Relaxed point defects in Sr2Sc2O5 (C2/m)

Each is one defect in a periodic cell, named by the atoms that it adds and removes. Nearby atoms may have rearranged, and its site needn't be the most stable one. Unless it was free, the lattice is the bulk crystal's, which may come from another functional.

Ba in place of one Sc atom (BaO40Sc15Sr16, atomic moments summing to 0.9 μB), loosely relaxed in r2SCAN:
72
Lattice="2.4219 8.2991 -5.5992 2.4219 -8.2991 -5.5992 -9.0628 0 -5.458" pbc="T T T"
O -4.285 -0.002 -14.66
Sr -1.315 0.001 -12.703
Ba -4.797 0.005 -12.16
Sc -4.61 -4.141 -11.703
Sc -4.609 4.137 -11.699
O -4.596 -6.224 -11.44
O 1.088 -0.002 -11.363
O -4.596 6.221 -11.438
O -0.917 -2.106 -11.22
O -0.917 2.103 -11.224
O -4.536 -2.209 -11.071
O -4.536 2.208 -11.061
O -6.785 -0.004 -10.703
O -2.84 -4.202 -10.556
O -2.838 4.199 -10.551
O -2.676 -0.002 -10.443
Sc -2.863 -6.259 -10.255
Sc -2.864 6.256 -10.253
Sc 2.926 -0.002 -10.241
Sc -2.71 -2.072 -10.136
Sc -2.707 2.069 -10.134
Sr -6.134 -5.987 -9.481
Sr -0.351 -4.36 -9.481
Sr -0.351 4.359 -9.479
Sr -6.134 5.984 -9.482
Sr -6.237 -2.005 -9.283
Sr -6.241 1.999 -9.282
Sr -0.332 -0.004 -9.248
O 2.054 -4.356 -8.773
O 2.05 4.355 -8.772
O -3.865 -6.314 -8.565
O -3.866 6.312 -8.562
O 2.064 -0.003 -8.456
O -0.382 -2.245 -8.309
O -0.383 2.24 -8.314
O -3.187 -2.137 -8.208
O -3.185 2.133 -8.205
O -0.603 -6.346 -8.001
O -0.605 6.345 -8.003
O -6.283 -4.169 -7.903
O -6.163 -0.004 -7.873
O -6.279 4.163 -7.905
Sr 1.824 -2.292 -7.478
Sr 1.824 2.289 -7.482
Sr 1.823 -6.302 -7.371
Sr 1.824 6.301 -7.37
Sr -3.89 -4.29 -7.196
Sr -3.888 4.285 -7.196
Sr -3.862 -0.002 -7.146
Sc -1.527 -2.114 -6.681
Sc -1.527 2.11 -6.683
O -1.354 -0.002 -6.469
Sc -1.35 -6.264 -6.197
Sc -7.033 -0.002 -6.158
Sc -1.35 6.261 -6.198
O -1.37 -4.161 -6.076
O -1.368 4.157 -6.079
O 2.385 -4.125 -5.663
O 2.385 4.122 -5.665
O 0.279 -2.063 -5.472
O 0.281 2.059 -5.475
O -3.31 -1.989 -5.413
O -3.309 1.987 -5.412
O 0.403 -6.2 -5.06
Sc 0.308 -0.002 -5.109
O 0.403 6.197 -5.064
Sc 0.367 -4.042 -4.967
O -5.333 -0.001 -5.018
Sc 0.368 4.038 -4.97
Sr -2.745 0 -3.892
O -0.365 0 -3.243
O -0.058 0 -0.278

Ba in place of one Sc atom (BaO40Sc15Sr16, charge +2, atomic moments summing to 0.9 μB), loosely relaxed in r2SCAN:
72
Lattice="2.4219 8.2991 -5.5992 2.4219 -8.2991 -5.5992 -9.0628 0 -5.458" pbc="T T T"
O -4.225 -0.002 -16.637
O -4.197 -0.002 -15.131
Sr -1.179 0.004 -12.853
Ba -4.758 0.003 -12.533
Sc -4.637 -4.204 -11.835
Sc -4.636 4.2 -11.824
O -4.556 -2.206 -11.51
O 1.048 -0.001 -11.534
O -4.554 2.204 -11.494
O -4.603 -6.258 -11.386
O -4.599 6.253 -11.376
O -0.849 -2.134 -11.073
O -0.851 2.132 -11.083
O -2.648 -0.002 -10.804
O -2.885 -4.178 -10.649
O -2.883 4.175 -10.635
Sc -2.854 -2.059 -10.397
Sc 2.796 -0.003 -10.373
Sc -2.851 2.055 -10.388
Sc -2.85 -6.226 -10.245
Sc -2.847 6.225 -10.235
Sr -6.075 -5.902 -9.404
Sr -0.396 -4.101 -9.36
Sr -6.033 -1.968 -9.379
Sr -6.03 1.959 -9.374
Sr -0.398 4.096 -9.358
Sr -6.077 5.9 -9.4
Sr -0.396 -0.008 -9.278
O 2.008 -4.067 -8.616
O -3.64 -2.007 -8.616
O 2.038 -0.005 -8.58
O -3.633 1.998 -8.605
O 1.998 4.065 -8.611
O -3.806 -6.218 -8.509
O -3.809 6.222 -8.501
O -0.609 -6.212 -8.076
O -0.622 6.215 -8.088
O -6.255 -3.986 -7.992
O -0.548 -2.067 -7.968
O -0.547 2.057 -7.977
O -6.245 3.978 -7.998
O -6.14 -0.006 -7.908
Sr 1.857 -6.135 -7.353
Sr 1.855 6.135 -7.356
Sr -3.843 -4.059 -7.244
Sr 1.767 -2.125 -7.19
Sr -3.799 -0.007 -7.187
Sr 1.767 2.119 -7.193
Sr -3.841 4.056 -7.247
Sc -1.328 -6.194 -6.259
Sc -1.334 6.193 -6.267
Sc -1.374 -2.067 -6.195
Sc -6.982 -0.004 -6.195
Sc -1.377 2.061 -6.205
O -1.294 -4.149 -5.905
O -1.295 4.145 -5.916
O -1.318 -0.002 -5.828
O 2.408 -4.147 -5.601
O 2.407 4.145 -5.603
O -3.335 -2.086 -5.512
O 2.29 -0.002 -5.475
O -3.331 2.082 -5.502
O 0.426 -6.239 -5.174
O 0.422 6.236 -5.186
O 0.339 -2.09 -5.013
O -5.285 -0.001 -4.982
O 0.337 2.087 -5.023
Sc 0.431 -4.146 -4.754
Sc 0.431 4.142 -4.764
Sc 0.428 -0.001 -4.687
Sr -2.756 0.005 -3.741
O -0.301 0.001 -2.835

P in place of one O atom (O39PSc16Sr16, charge -1), loosely relaxed in r2SCAN:
72
Lattice="2.4219 8.2991 -5.5992 2.4219 -8.2991 -5.5992 -9.0628 0 -5.458" pbc="T T T"
O -3.832 -0.002 -13.426
Sr -1.524 -0.004 -12.727
O 0.888 -0.001 -11.982
Sc -4.608 -4.279 -11.652
Sc -4.662 -0.002 -11.698
Sc -4.608 4.274 -11.651
O -4.641 -2.13 -11.409
O -4.64 2.125 -11.408
O -4.271 -6.241 -11.158
O -4.272 6.236 -11.157
O -6.636 -4.346 -11.061
O -6.637 -0.002 -11.06
O -6.638 4.341 -11.061
O -0.944 -2.034 -11.025
O -0.942 2.03 -11.025
O -2.951 -0.002 -10.576
Sc 2.509 -0.001 -10.638
O -2.815 -4.145 -10.501
O -2.813 4.14 -10.504
Sc -2.89 -2.09 -10.295
Sc -2.889 2.086 -10.295
Sc -2.567 -6.2 -9.984
Sc -2.567 6.196 -9.986
Sr -0.281 -3.958 -9.52
Sr -0.279 3.957 -9.522
Sr -0.423 -0.001 -9.424
Sr -6.162 -2.05 -9.285
Sr -6.161 2.046 -9.284
Sr -5.971 -6.188 -9.151
Sr -5.971 6.184 -9.149
O 2.089 -4.042 -8.805
O 1.943 0 -8.754
O 2.091 4.038 -8.807
O -3.76 -2.041 -8.563
O -3.758 2.038 -8.563
O -0.707 -6.136 -8.458
O -0.707 6.13 -8.453
O -3.506 -6.136 -8.207
O -3.504 6.131 -8.21
O -0.455 -2.041 -8.101
O -0.453 2.04 -8.099
O -6.301 -4.043 -7.859
O -6.159 -0.003 -7.908
O -6.301 4.038 -7.86
Sr 1.759 -6.187 -7.514
Sr 1.758 6.181 -7.513
Sr 1.95 -2.048 -7.38
Sr 1.951 2.047 -7.379
Sr -3.792 -0.001 -7.239
Sr -3.93 -3.959 -7.145
Sr -3.932 3.956 -7.143
Sc -1.645 -6.199 -6.682
Sc -1.645 6.196 -6.677
Sc -1.323 -2.089 -6.368
Sc -1.324 2.086 -6.368
O -1.398 -4.144 -6.163
O -1.398 4.14 -6.161
O -1.262 -0.002 -6.085
Sc -6.724 -0.003 -6.023
O -3.269 -2.033 -5.639
O -3.27 2.03 -5.639
O 0.059 -6.241 -5.51
P -9.06 -0.003 -5.462
O 0.058 6.237 -5.505
O 0.429 -2.13 -5.257
O 0.428 2.125 -5.254
Sc 0.397 -4.279 -5.015
Sc 0.451 -0.003 -4.967
Sc 0.395 4.275 -5.014
O -5.102 -0.002 -4.682
Sr -2.693 -0.003 -3.937
O -0.382 -0.003 -3.239

P in place of one O atom (O39PSc16Sr16, charge +1), loosely relaxed in r2SCAN:
72
Lattice="2.4219 8.2991 -5.5992 2.4219 -8.2991 -5.5992 -9.0628 0 -5.458" pbc="T T T"
P -5.239 -0.001 -13.742
Sr -1.399 0.001 -12.704
Sc -4.579 -4.072 -11.671
Sc -4.579 4.072 -11.668
O 1.124 0 -11.582
O -4.547 -6.187 -11.491
O -4.546 6.186 -11.489
Sc -4.747 0 -11.259
O -0.875 -2.056 -11.194
O -0.876 2.058 -11.193
O -4.502 -2.054 -11.068
O -4.504 2.055 -11.06
O -6.61 -4.075 -11.046
O -6.609 4.076 -11.047
O -6.655 -0.003 -10.836
Sc 2.998 0 -10.653
O -2.843 -4.157 -10.517
O -2.844 4.158 -10.512
O -2.779 0 -10.415
Sc -2.84 -6.247 -10.263
Sc -2.84 6.248 -10.259
Sc -2.69 -2.093 -10.066
Sc -2.688 2.093 -10.064
Sr -6.144 -6.05 -9.48
Sr -0.296 -4.263 -9.496
Sr -0.297 4.264 -9.494
Sr -6.147 6.051 -9.478
Sr -0.252 -0.001 -9.429
Sr -6.092 -2.146 -9.103
Sr -6.095 2.144 -9.104
O 2.109 -4.221 -8.787
O 2.107 4.223 -8.786
O -3.874 -6.349 -8.584
O 2.125 -0.002 -8.644
O -3.879 6.351 -8.583
O -3.502 -2.145 -8.28
O -0.509 -2.136 -8.297
O -3.487 2.143 -8.272
O -0.502 2.134 -8.299
O -0.568 -6.276 -8.133
O -0.576 6.278 -8.137
O -6.255 -4.26 -7.863
O -6.194 0 -7.943
O -6.254 4.256 -7.865
Sr 1.91 -6.268 -7.468
Sr 1.908 6.27 -7.468
Sr 1.902 -2.211 -7.39
Sr 1.905 2.211 -7.39
Sr -3.878 -4.306 -7.182
Sr -3.866 -0.002 -7.154
Sr -3.877 4.308 -7.183
Sc -1.484 -2.088 -6.572
Sc -1.486 2.089 -6.578
Sc -1.34 -6.232 -6.353
Sc -1.341 6.232 -6.354
O -1.365 0 -6.266
Sc -7.021 -0.001 -6.197
O -1.338 -4.152 -6.102
O -1.338 4.153 -6.104
O -3.306 -2.054 -5.457
O -3.305 2.053 -5.452
O 0.303 -2.064 -5.425
O 0.304 2.063 -5.427
O 0.445 -6.208 -5.3
O 0.444 6.208 -5.303
O -5.306 0 -5.052
Sc 0.411 -4.086 -4.993
Sc 0.363 0.001 -5.043
Sc 0.411 4.086 -4.995
Sr -2.749 0.001 -3.922
O -0.378 0 -3.255
O 0.012 0 -0.289

P in place of one O atom (O39PSc16Sr16, atomic moments summing to 0.5 μB), loosely relaxed in r2SCAN:
72
Lattice="2.4219 8.2991 -5.5992 2.4219 -8.2991 -5.5992 -9.0628 0 -5.458" pbc="T T T"
O -3.828 -0.013 -13.45
Sr -1.513 -0.013 -12.722
O 0.893 -0.01 -12.029
Sc -4.624 -4.304 -11.655
Sc -4.673 -0.01 -11.724
Sc -4.628 4.281 -11.656
O -4.646 -2.147 -11.468
O -4.644 2.128 -11.469
O -4.36 -6.284 -11.106
O -6.639 -4.366 -11.056
O -4.362 6.262 -11.097
O -0.933 -2.019 -11.004
O -0.93 1.999 -11.006
Sc 2.44 -0.011 -10.655
O -2.975 -0.009 -10.606
O -2.833 -4.171 -10.528
O -2.834 4.149 -10.535
Sc -2.898 -2.103 -10.343
Sc -2.897 2.082 -10.34
Sc -2.572 -6.201 -9.968
Sc -2.579 6.181 -9.98
Sr -0.297 -3.925 -9.509
Sr -0.295 3.909 -9.509
Sr -0.475 -0.011 -9.371
Sr -6.15 -2.045 -9.304
Sr -6.151 2.021 -9.304
Sr -5.977 -6.16 -9.068
Sr -5.975 6.138 -9.065
O 2.079 -4.005 -8.799
O 1.902 -0.007 -8.776
O 2.084 3.976 -8.803
O -3.752 -2.048 -8.608
O -3.757 2.028 -8.61
O -0.73 -6.123 -8.483
O -0.695 6.099 -8.465
O -3.503 -6.127 -8.184
O -3.476 6.102 -8.181
O -0.47 -2.047 -8.046
O -0.472 2.027 -8.047
O -6.298 -4.006 -7.856
O -6.129 -0.012 -7.884
O -6.298 3.986 -7.858
Sr 1.755 -6.16 -7.595
Sr 1.755 6.13 -7.591
Sr 1.925 -2.04 -7.355
Sr 1.925 2.022 -7.352
Sr -3.75 -0.009 -7.283
Sr -3.921 -3.931 -7.15
Sr -3.922 3.908 -7.148
Sc -1.646 -6.203 -6.693
Sc -1.643 6.179 -6.694
Sc -1.324 -2.105 -6.313
Sc -1.325 2.082 -6.312
O -1.389 -4.173 -6.129
O -1.393 4.15 -6.126
Sc -6.668 -0.008 -6.005
O -1.251 -0.012 -6.047
O -3.293 2 -5.657
O 0.141 -6.285 -5.568
O -3.293 -2.026 -5.648
O 2.419 -0.011 -5.603
O 2.42 4.344 -5.595
P 2.421 8.288 -5.597
O 0.137 6.264 -5.549
O 0.423 -2.148 -5.187
O 0.422 2.128 -5.186
Sc 0.407 -4.307 -5.006
Sc 0.402 4.285 -5.003
Sc 0.449 -0.011 -4.933
O -5.109 -0.01 -4.646
Sr -2.706 -0.015 -3.928
O -0.391 -0.011 -3.204

P in place of one O atom (O39PSc16Sr16, charge +2, atomic moments summing to 0.5 μB), loosely relaxed in r2SCAN:
72
Lattice="2.4219 8.2991 -5.5992 2.4219 -8.2991 -5.5992 -9.0628 0 -5.458" pbc="T T T"
O -4.26 0.014 -16.54
O -3.74 -0.09 -13.522
Sr -1.475 0.236 -12.495
Sc -4.872 4.115 -12.125
Sc -4.7 -4.117 -11.876
Sc -4.754 0.001 -11.854
O -4.728 2.078 -11.636
O -2.899 4.16 -11.577
O -4.67 -2.065 -11.44
O -0.995 -1.985 -11.27
O 1.128 0.047 -11.332
O -0.881 2.173 -11.098
O -6.574 0.022 -10.767
O -2.914 -4.187 -10.73
O 2.872 2.08 -10.582
Sc -2.948 2.26 -10.591
O -3.055 0.09 -10.519
Sc -2.927 -2.065 -10.39
Sc 2.895 -0.001 -10.248
Sr -6.052 6.237 -9.5
Sr -6.061 -6.369 -9.35
Sr -6.1 2.224 -9.362
Sr -0.593 4.26 -9.399
O -3.372 5.814 -9.437
Sr -0.384 -4.118 -9.302
Sr -6.1 -2.035 -9.253
Sr -0.286 0.046 -9.293
P -3.277 7.44 -9.326
O -3.651 -6.333 -8.772
O -3.704 2.446 -8.835
O 1.96 -4.116 -8.637
O -3.72 -2.206 -8.619
O 1.639 4.155 -8.632
O -7.041 -4.246 -8.467
O 2.142 -0.005 -8.422
O -0.502 -6.233 -7.967
O -0.59 -1.994 -8.012
O -0.721 2.003 -7.952
O -6.249 4.282 -8.03
O -0.572 6.333 -7.973
Sr -3.346 0.168 -7.735
Sr -3.419 -4.298 -7.461
Sr 1.75 2.154 -7.32
Sr -3.84 4.256 -7.276
Sr 1.771 6.161 -7.336
Sr 1.851 -6.087 -7.231
Sr 1.854 -2.151 -7.227
O -5.536 -0.381 -7.233
Sc -7.404 -0.021 -6.548
O -7.312 -2.121 -6.329
Sc -1.25 -2.07 -6.155
Sc -1.363 6.308 -6.206
Sc -1.237 -6.178 -6.132
O -7.026 2.016 -6.091
Sc -1.354 2.087 -6.134
O -1.221 -4.126 -5.942
Sc -5.206 -2.027 -5.907
O -1.375 4.188 -5.854
O 2.439 -4.165 -5.73
O -1.233 0.019 -5.716
O -3.226 -1.997 -5.622
O -3.399 1.92 -5.621
O 2.371 4.127 -5.6
O 0.413 2.11 -5.06
O 0.406 6.25 -5.099
O 0.465 -2.056 -4.964
Sc -5.33 2.079 -4.977
Sc 0.414 4.197 -4.77
Sc 0.573 0.037 -4.73
Sc 0.546 -4.153 -4.522
Sr -2.873 0.015 -3.79
O 0.473 0.089 -2.743

P in place of one O atom (O39PSc16Sr16, charge +3), loosely relaxed in r2SCAN:
72
Lattice="2.4219 8.2991 -5.5992 2.4219 -8.2991 -5.5992 -9.0628 0 -5.458" pbc="T T T"
O -3.942 -0.078 -15.831
P -3.314 -0.254 -14.263
Sr -1.016 0.278 -12.861
Sc -4.848 -0.067 -12.118
Sc -4.643 -4.206 -11.904
Sc -4.624 4.156 -11.762
O -4.678 -2.107 -11.706
O -4.605 2.026 -11.717
O -4.686 -6.261 -11.414
O -4.725 6.202 -11.389
O 1.127 0.008 -11.322
O -2.914 -0.023 -11.122
O -0.882 2.135 -11.09
O -0.828 -2.106 -11.05
O -6.638 -0.033 -10.988
O -2.889 -4.129 -10.882
Sc -2.885 -2.036 -10.616
Sc -2.894 1.969 -10.515
Sc -2.85 -6.167 -10.398
O -3.04 4.174 -10.429
Sc 2.959 -0.043 -10.326
Sc -2.827 6.278 -10.104
Sr -0.432 -4.093 -9.358
Sr -5.996 -2.005 -9.399
Sr -0.527 -0.09 -9.36
Sr -6.007 1.87 -9.39
Sr -0.471 4 -9.352
Sr -6.452 5.609 -9.409
Sr -6.002 -5.842 -9.323
O 2.116 -3.983 -8.809
O -3.566 -1.999 -8.781
O -3.559 1.843 -8.681
O -4.545 6.894 -8.696
O -3.505 -5.95 -8.593
O 1.907 4.092 -8.649
O 2.706 -0.057 -8.388
O -1.736 6.391 -8.293
O -0.477 -6.229 -7.963
O -0.44 1.913 -8.03
O -6.15 3.811 -7.998
O -6.252 -3.934 -7.93
O -0.49 -2.065 -7.913
O -6.261 -0.071 -7.903
Sr 1.927 -6.048 -7.444
Sr 2.144 6.091 -7.409
Sr 1.885 2.058 -7.294
Sr -3.779 3.974 -7.349
Sr -3.811 -3.975 -7.224
Sr 1.84 -2.129 -7.201
Sr -3.858 -0.104 -7.211
Sc -1.35 1.974 -6.306
Sc -1.445 6.25 -6.308
Sc -1.241 -6.194 -6.169
Sc -1.335 -2.08 -6.154
O -1.297 4.137 -6.187
Sc -7.015 -0.043 -6.113
O -1.246 -4.156 -5.861
O -1.298 -0.039 -5.785
O 2.394 3.985 -5.702
O 2.419 -4.117 -5.633
O -3.379 -2.109 -5.503
O -3.304 2.084 -5.544
O 0.508 6.243 -5.479
O 0.55 -6.277 -5.113
O 0.323 2.041 -5.08
O -5.29 0.005 -5.035
Sc 0.367 4.097 -5.031
O 0.391 -2.079 -4.948
Sc 0.462 -4.149 -4.742
Sc 0.452 -0.009 -4.661
Sr -2.796 0.085 -3.774
O -0.382 -0.006 -2.839

Ni in place of one Sc atom (NiO40Sc15Sr16, charge -1, atomic moments summing to 1.9 μB), loosely relaxed in r2SCAN:
72
Lattice="2.4219 8.2991 -5.5992 2.4219 -8.2991 -5.5992 -9.0628 0 -5.458" pbc="T T T"
O -4.192 0 -16.56
O -3.835 -0.001 -13.443
Sr -1.514 0 -12.774
Sc -4.675 -4.133 -11.831
Ni -4.822 -0.001 -11.819
Sc -4.675 4.131 -11.832
O 1.103 -0.001 -11.685
O -4.626 -6.227 -11.503
O -4.642 -2.063 -11.498
O -4.642 2.062 -11.498
O -4.626 6.226 -11.504
O -0.891 -2.123 -11.154
O -0.89 2.122 -11.152
O -2.924 -4.158 -10.717
O -2.924 4.157 -10.718
Sc 2.858 0 -10.518
Sc -2.86 -6.232 -10.382
Sc -2.913 -2.02 -10.379
O -2.684 -0.001 -10.43
Sc -2.912 2.02 -10.38
Sc -2.86 6.23 -10.382
Sr -0.349 -4.06 -9.412
Sr -6.092 -2.104 -9.375
Sr -0.346 0 -9.426
Sr -6.091 2.103 -9.375
Sr -0.349 4.06 -9.412
Sr -6.087 -6.306 -9.276
Sr -6.088 6.305 -9.277
O 2.043 0 -8.761
O 2.05 -4.058 -8.652
O 2.051 4.057 -8.652
O -3.663 -6.261 -8.591
O -3.749 -2.118 -8.611
O -3.749 2.117 -8.612
O -3.664 6.26 -8.591
O -0.508 -6.163 -8.132
O -6.342 -0.001 -8.086
O -0.508 6.162 -8.131
O -6.281 -4.171 -8.016
O -0.52 -2.019 -8.015
O -0.519 2.019 -8.015
O -6.282 4.171 -8.016
Sr 1.882 -6.143 -7.347
Sr -3.878 -4.154 -7.259
Sr 1.934 -1.981 -7.297
Sr -3.864 0 -7.347
Sr 1.934 1.98 -7.297
Sr -3.877 4.152 -7.259
Sr 1.881 6.142 -7.347
Sc -1.371 -6.206 -6.374
Sc -1.371 6.205 -6.373
Sc -7.126 -0.001 -6.279
Sc -1.325 -2.057 -6.238
Sc -1.324 2.056 -6.238
O -1.273 -4.137 -5.953
O -1.272 4.136 -5.953
O -1.248 0 -5.82
O 2.42 -4.166 -5.605
O -3.316 -2.061 -5.568
O 2.412 -0.001 -5.639
O -3.315 2.061 -5.569
O 2.42 4.165 -5.605
O 0.386 -6.233 -5.261
O 0.386 6.232 -5.26
O -5.348 -0.001 -5.201
O 0.423 -2.081 -5.064
O 0.423 2.08 -5.064
Sc 0.473 -4.178 -4.817
Sc 0.473 4.177 -4.816
Sc 0.496 0 -4.703
Sr -2.785 -0.001 -3.774
O -0.386 -0.001 -2.947

Ni in place of one Sc atom (NiO40Sc15Sr16, charge +1), loosely relaxed in r2SCAN:
72
Lattice="2.4219 8.2991 -5.5992 2.4219 -8.2991 -5.5992 -9.0628 0 -5.458" pbc="T T T"
O -4.168 -0.003 -16.528
O -3.953 -0.003 -13.554
Sr -1.379 -0.003 -12.962
Sc -4.781 -4.131 -12.184
Sc -4.781 4.124 -12.183
Ni -4.703 -0.004 -11.864
O -4.705 -1.94 -11.756
O -4.705 1.933 -11.756
O 1.194 -0.004 -11.574
O -6.395 -0.004 -11.227
O -0.913 -2.038 -11.111
O -2.99 -0.004 -11.137
O -0.913 2.03 -11.111
O -6.654 -4.113 -10.965
O -6.655 4.104 -10.968
O -3.012 -4.119 -10.842
O -3.011 4.111 -10.839
Sc -2.95 -2.061 -10.618
Sc -2.95 2.053 -10.618
Sc 2.883 -0.004 -10.331
Sr -6.043 -6.201 -9.356
Sr -0.628 -4.095 -9.42
Sr -6.025 -2.116 -9.411
Sr -6.025 2.108 -9.411
Sr -0.629 4.088 -9.42
Sr -6.042 6.196 -9.357
Sr -0.464 -0.005 -9.304
O -3.597 -6.321 -8.807
O -3.616 -1.934 -8.788
O -3.616 1.925 -8.788
O -3.597 6.315 -8.805
O 1.828 -0.003 -8.688
O -6.972 -0.004 -8.444
O 2.76 -4.078 -8.275
O 2.762 4.07 -8.276
O -5.911 -4.148 -8.067
O -5.913 4.143 -8.069
O -0.566 -6.028 -7.926
O -0.562 -2.137 -7.851
O -0.562 2.129 -7.851
O -0.565 6.019 -7.924
Sr -3.695 -4.121 -7.416
Sr -3.697 4.111 -7.417
Sr 1.808 -6.149 -7.233
Sr 1.874 -1.969 -7.246
Sr -3.606 -0.004 -7.227
Sr 1.874 1.962 -7.246
Sr 1.808 6.14 -7.232
Sc -7.277 -0.004 -6.458
O -7.151 -2.109 -6.172
O -7.151 2.101 -6.173
Sc -1.318 -6.189 -6.132
Sc -1.319 6.18 -6.131
Sc -1.287 -2.065 -6.032
Sc -1.286 2.057 -6.033
O -1.327 -0.004 -5.688
O -1.294 -4.14 -5.558
O -3.359 -2.104 -5.571
O -5.435 -0.004 -5.558
O -3.358 2.097 -5.571
O -1.292 4.131 -5.556
O 0.442 -6.226 -5.032
Sc -5.382 -2.088 -5.047
Sc -5.382 2.08 -5.049
O 0.442 6.218 -5.03
O 0.461 -2.034 -4.88
O 0.461 2.026 -4.879
Sc 0.572 -4.148 -4.638
Sc 0.573 4.14 -4.636
Sc 0.458 -0.004 -4.336
Sr -2.975 -0.005 -3.571
O -0.727 -0.005 -2.802

Ni in place of one Sc atom (NiO40Sc15Sr16, charge +3), loosely relaxed in r2SCAN:
72
Lattice="2.4219 8.2991 -5.5992 2.4219 -8.2991 -5.5992 -9.0628 0 -5.458" pbc="T T T"
O -3.918 -0.161 -14.02
Sr -1.377 -0.07 -13.089
Ni -4.729 -0.085 -12.412
Sc -4.857 4.214 -12.271
Sc -4.786 -4.133 -12.169
O -4.767 1.873 -12.129
O -4.891 -1.866 -11.816
Sc 1.091 -2.036 -11.44
O -3.114 -0.015 -11.416
Sc 1.091 2.009 -11.426
O -0.982 -2.002 -11.114
O -5.493 1.093 -11.106
O -1.001 1.974 -11.049
O -3.119 4.051 -10.961
O -6.606 4.001 -10.931
O -3.121 -4.107 -10.758
O 1.219 -0.021 -10.8
Sc -3.027 -2.017 -10.706
Sc -3.039 1.999 -10.659
O 2.942 -2.109 -10.396
O 2.927 2.056 -10.338
Sc 3.181 -0.042 -9.959
Sr -5.961 -6.173 -9.528
Sr -5.912 6.023 -9.516
Sr -0.777 -4.233 -9.381
Sr -6.033 -2.146 -9.384
Sr -0.698 4.185 -9.375
Sr -0.679 -0.013 -9.216
Sr -6.128 2.235 -9.038
O -3.584 -6.375 -8.886
O -3.612 -1.86 -8.855
O -3.485 6.271 -8.937
O -3.572 1.951 -8.788
O -7.041 -0.029 -8.578
O 2.846 -4.328 -8.304
O 2.618 4.284 -8.244
O -5.979 -4.229 -8.144
O -0.555 -2.229 -7.906
O 2.69 -0.071 -7.932
O -0.559 2.177 -7.87
O -5.793 4.307 -7.922
O -0.726 -6.202 -7.682
O -0.726 6.177 -7.691
Sr -3.731 -4.244 -7.433
Sr -3.573 4.24 -7.367
Sr 1.829 -2.276 -7.341
Sr -3.598 -0.008 -7.264
Sr 1.798 2.153 -7.254
Sr 1.704 -6.261 -7.194
Sr 1.671 6.297 -7.186
Sc -7.268 -0.016 -6.567
O -7.161 -2.09 -6.29
O -7.097 2.083 -6.328
Sc -1.286 -2.112 -6.081
Sc -1.319 2.052 -6.057
O -1.368 -0.032 -5.843
O -5.433 -0.024 -5.652
O 2.402 -4.122 -5.558
O -3.346 -2.167 -5.579
O -1.281 -4.176 -5.453
O -3.366 2.094 -5.513
O -1.333 4.142 -5.458
Sc -5.362 -2.123 -5.182
Sc -5.385 2.071 -5.123
O 0.532 -2.001 -5.045
O 0.458 1.97 -5.012
Sc 0.572 -4.132 -4.572
Sc 0.564 4.079 -4.647
Sc 0.334 -0.015 -4.39
Sr -3.121 -0.009 -3.657
O -0.89 -0.002 -2.934
O 0 0.017 -0.078

Ni in place of one Sc atom (NiO40Sc15Sr16, charge -3), loosely relaxed in r2SCAN:
72
Lattice="2.4219 8.2991 -5.5992 2.4219 -8.2991 -5.5992 -9.0628 0 -5.458" pbc="T T T"
O -3.556 0.029 -13.82
Sr -1.491 -0.031 -12.71
Ni -4.18 -1.034 -12.487
O 1.08 0.01 -12.065
Sc -4.683 -4.185 -11.674
Sc -4.659 4.198 -11.724
O -4.644 2.211 -11.486
O -4.832 -2.19 -11.225
O -4.609 6.281 -11.163
O -0.856 -2.048 -11.051
O -4.589 -6.201 -11.024
O -0.884 2.099 -11.043
Sc 2.787 0.039 -10.789
O -2.883 -4.112 -10.57
O -2.892 4.186 -10.616
Sc -2.951 1.998 -10.388
Sc -2.937 -1.94 -10.343
O -2.62 0.036 -10.321
Sc -2.76 6.219 -10.201
Sc -2.708 -6.15 -10.126
Sr -0.281 0.039 -9.489
Sr -0.324 -3.861 -9.437
Sr -6.117 1.993 -9.397
Sr -0.301 3.918 -9.401
Sr -6.388 6.223 -9.41
Sr -6.166 -1.902 -9.267
Sr -6.317 -6.192 -9.22
O 2.162 0.041 -8.929
O 2.062 -3.866 -8.762
O 2.165 3.875 -8.755
O -3.763 2.131 -8.604
O -3.769 -1.999 -8.534
O -0.425 -6.069 -8.377
O -0.239 6.06 -8.266
O -3.204 -6.135 -8.202
O -3.005 6.18 -8.242
O -0.438 -1.906 -7.981
O -0.391 1.964 -7.952
O -6.282 -3.993 -7.921
O -6.38 3.951 -7.894
O -6.33 0.088 -7.75
Sr 1.877 -6.078 -7.53
Sr 1.967 6.109 -7.498
Sr -3.932 -4.001 -7.186
Sr 2.004 -1.859 -7.242
Sr -3.886 0.08 -7.222
Sr 2.065 1.85 -7.236
Sr -3.989 4.127 -7.199
Sc -1.551 -6.165 -6.714
Sc -1.474 6.191 -6.695
Sc -1.401 -2.031 -6.295
Sc -1.398 2.09 -6.287
O -1.407 -4.115 -6.139
O -1.369 4.166 -6.113
O -1.449 0.027 -5.886
Sc -7.082 0.069 -5.937
O -3.399 2.131 -5.669
O 2.379 -8.235 -5.626
O 2.326 -4.247 -5.647
O -3.391 -2.034 -5.589
O 2.366 4.186 -5.614
O 0.258 -6.223 -5.547
O 0.358 6.264 -5.468
O 2.125 0.033 -5.441
O 0.247 -2.106 -5.051
Sc 0.366 -4.225 -4.995
O 0.233 2.139 -5.011
Sc 0.368 4.235 -4.96
O -5.271 0.038 -4.844
Sc 0.281 0.024 -4.771
Sr -2.827 -0.045 -3.699
O -0.459 0.006 -2.967
